Relaxed structures: Fm-3m Pt(100) on Fm-3m SrO(100)

9 cells of Pt(100) on 5 of SrO(100), with [01-1] along [01-3]; the film is strained by −2.5% and −2.5% in the plane and +3.7% along its normal. The learned potential PET-MAD placed the film on the substrate, for up to three pairs of terminations. DFT then relaxed up to 6 Å on each side of the interface, with the rest of the substrate held and the rest of the film rigid, and the same atoms of each slab alone.

The interface (O35Pt54Sr35), relaxed in r2SCAN+rVV10:
124
Lattice="3.6408 7.2816 0 -7.2816 3.6408 0 0 0 43.2" pbc="T T F"
Sr 0 0 7.416
Sr -3.641 3.641 7.416
Sr 0 3.641 7.416
Sr -3.641 7.282 7.416
Sr 0 7.282 7.416
O -1.821 1.816 7.487
O -5.462 5.457 7.487
O -1.822 5.457 7.487
O 1.819 5.457 7.487
O -1.822 9.098 7.487
O -0.001 0.001 9.967
Sr -1.82 1.822 9.966
O -3.642 3.642 9.967
O -0.001 3.642 9.967
Sr -5.461 5.463 9.966
Sr -1.82 5.463 9.966
Sr 1.821 5.463 9.966
O -3.642 7.283 9.967
O -0.001 7.283 9.967
Sr -1.82 9.104 9.966
Sr 0 0 12.547
O -1.82 1.82 12.547
Sr -3.641 3.641 12.547
Sr 0 3.641 12.547
O -5.461 5.461 12.547
O -1.82 5.461 12.547
O 1.82 5.461 12.547
Sr -3.641 7.282 12.547
Sr 0 7.282 12.547
O -1.82 9.102 12.547
O 0 0 15.122
Sr -1.82 1.82 15.122
O -3.641 3.641 15.122
O 0 3.641 15.122
Sr -5.461 5.461 15.122
Sr -1.82 5.461 15.122
Sr 1.82 5.461 15.122
O -3.641 7.282 15.122
O 0 7.282 15.122
Sr -1.82 9.102 15.122
Sr 0 0 17.696
O -1.82 1.82 17.696
Sr -3.641 3.641 17.696
Sr 0 3.641 17.696
O -5.461 5.461 17.696
O -1.82 5.461 17.696
O 1.82 5.461 17.696
Sr -3.641 7.282 17.696
Sr 0 7.282 17.696
O -1.82 9.102 17.696
Sr -1.82 1.811 20.23
Sr -1.817 5.458 20.238
Sr -1.815 9.107 20.231
O 0.064 3.638 20.3
O -3.664 3.665 20.255
Sr -5.45 5.452 20.28
Sr 1.815 5.466 20.28
O -3.699 7.28 20.3
O 0.029 7.252 20.254
O -3.637 10.919 20.295
O -1.79 1.777 22.603
O -1.813 5.457 22.62
O -1.84 9.136 22.605
Sr -3.604 3.538 22.886
Sr -7.275 3.637 22.917
Sr -0.151 3.659 22.878
Sr -3.481 7.255 22.875
Sr -0.025 7.372 22.886
O -5.347 5.455 23.141
O 1.723 5.451 23.141
Pt 1.445 5.429 25.192
Pt -5.053 5.463 25.191
Pt -2.49 4.277 25.743
Pt -1.118 6.601 25.743
Pt 0.019 9.08 25.75
Pt -2.396 10.267 25.747
Pt -1.205 0.616 25.752
Pt -0.057 3.072 25.802
Pt -3.55 7.811 25.802
Pt -5.443 7.26 27.624
Pt -4.256 3.666 27.719
Pt -6.618 4.845 27.7
Pt -0.557 4.853 27.737
Pt -3.048 6.026 27.735
Pt 3.017 6.034 27.7
Pt 0.652 7.21 27.718
Pt -1.84 2.416 27.771
Pt -1.763 8.462 27.769
Pt 0.027 3.014 29.73
Pt -3.629 7.862 29.729
Pt -2.414 4.233 29.769
Pt 1.249 5.425 29.781
Pt -4.851 5.453 29.782
Pt -1.189 6.644 29.769
Pt 2.454 7.865 29.755
Pt 0.019 9.078 29.789
Pt -2.416 10.293 29.755
Pt -1.801 2.404 31.801
Pt -4.229 3.618 31.801
Pt -6.656 4.831 31.801
Pt -0.588 4.831 31.801
Pt -3.015 6.045 31.801
Pt -5.442 7.259 31.801
Pt 0.626 7.259 31.801
Pt -1.801 8.472 31.801
Pt -4.229 9.686 31.801
Pt 0.018 3.01 33.834
Pt -2.409 4.224 33.834
Pt -4.836 5.438 33.834
Pt 1.231 5.438 33.834
Pt -1.196 6.651 33.834
Pt -3.623 7.865 33.834
Pt 2.445 7.865 33.834
Pt 0.018 9.078 33.834
Pt -2.409 10.292 33.834
Pt -1.803 2.404 35.818
Pt -4.23 3.618 35.818
Pt -6.657 4.832 35.818
Pt -0.589 4.832 35.818
Pt -3.016 6.045 35.818
Pt -5.444 7.259 35.818
Pt 0.624 7.259 35.818
Pt -1.803 8.472 35.818
Pt -4.23 9.686 35.818

The strained slab of Fm-3m Pt(100) alone (Pt54), relaxed in r2SCAN+rVV10:
54
Lattice="3.6408 7.2816 0 -7.2816 3.6408 0 0 0 24" pbc="T T F"
Pt 0.029 3 6.942
Pt -2.398 4.213 6.942
Pt -4.826 5.427 6.942
Pt 1.243 5.427 6.942
Pt -1.185 6.641 6.942
Pt -3.612 7.854 6.942
Pt 2.456 7.854 6.942
Pt 0.029 9.068 6.942
Pt -2.398 10.281 6.942
Pt -1.791 2.394 8.947
Pt -4.218 3.607 8.947
Pt -6.645 4.821 8.947
Pt -0.577 4.821 8.947
Pt -3.004 6.034 8.947
Pt -5.431 7.248 8.947
Pt 0.637 7.248 8.947
Pt -1.79 8.461 8.947
Pt -4.218 9.675 8.947
Pt 0.03 3 10.977
Pt -2.397 4.213 10.977
Pt -4.824 5.427 10.977
Pt 1.244 5.427 10.977
Pt -1.183 6.641 10.977
Pt -3.61 7.854 10.977
Pt 2.458 7.854 10.977
Pt 0.03 9.068 10.977
Pt -2.397 10.281 10.977
Pt -1.79 2.392 13.012
Pt -4.217 3.605 13.012
Pt -6.644 4.819 13.012
Pt -0.576 4.819 13.012
Pt -3.004 6.032 13.012
Pt -5.431 7.246 13.012
Pt 0.637 7.246 13.012
Pt -1.79 8.46 13.012
Pt -4.217 9.673 13.012
Pt 0.029 2.998 15.044
Pt -2.398 4.212 15.044
Pt -4.825 5.425 15.044
Pt 1.243 5.425 15.044
Pt -1.184 6.639 15.044
Pt -3.611 7.852 15.044
Pt 2.457 7.852 15.044
Pt 0.029 9.066 15.044
Pt -2.398 10.28 15.044
Pt -1.791 2.392 17.029
Pt -4.219 3.605 17.029
Pt -6.646 4.819 17.029
Pt -0.578 4.819 17.029
Pt -3.005 6.033 17.029
Pt -5.432 7.246 17.029
Pt 0.636 7.246 17.029
Pt -1.791 8.46 17.029
Pt -4.219 9.673 17.029
